Crystal record: TaTeF2 (P4/mmm)

The formula and the starting structure were drawn at random, so another structure may well be more stable.

We optimised the atoms and lattice with plane-wave PBEsol in VASP, keeping the symmetry. For comparison we relaxed it with the machine-learned potential SevenNet-l3i5.

Computing times, on virtual CPUs of a shared Intel Xeon server
Method | k-points | One run
PBEsol (VASP) | 9×9×7 | 48 s on 1 CPU
r2SCAN+rVV10 (VASP) | 9×9×7 | 2.7 min on 2 CPUs
SevenNet-l3i5 | n/a | under 1 s on 1 CPU
One run is the wall time to compute the 4-atom cell from scratch, at fixed geometry with those k-points, plus any analysis of its bands, orbitals and charges, which differs between methods.

The Fermi velocity is from interpolated bands, which at times puts it 10 to 20% too low. The density of states is a broadened average over interpolated bands, and can be 20% or more from the value at the Fermi level itself.

Property | PBEsol | SevenNet-l3i5
Formation energy (eV/atom) | −1.673 | n/a
Volume per atom (Å³) | 21.88 | 22.88
Bulk modulus (GPa) | n/a | 87
Density of states at E_F (states/eV per atom) | 0.52 | n/a
Highest phonon at Γ (cm⁻¹) | n/a | 476
Mean Fermi velocity (10⁵ m/s) | 5.0 | n/a

It has no band gap in PBEsol, and the states at the Fermi level are mainly Ta d.

At 0 K, local-orbital WC in the program SIESTA finds no imaginary vibration at the zone centre, though SevenNet-l3i5 finds a vibration that is very soft or unstable.

data_TaTeF2
_symmetry_space_group_name_H-M 'P4/mmm'
_symmetry_Int_Tables_number 123
_cell_length_a 4.049
_cell_length_b 4.049
_cell_length_c 5.34
_cell_angle_alpha 90
_cell_angle_beta 90
_cell_angle_gamma 90
loop_
_atom_site_label
_atom_site_fract_x
_atom_site_fract_y
_atom_site_fract_z
F1 0 0.5 0.5
Te1 0.5 0.5 0
Ta1 0.5 0.5 0.5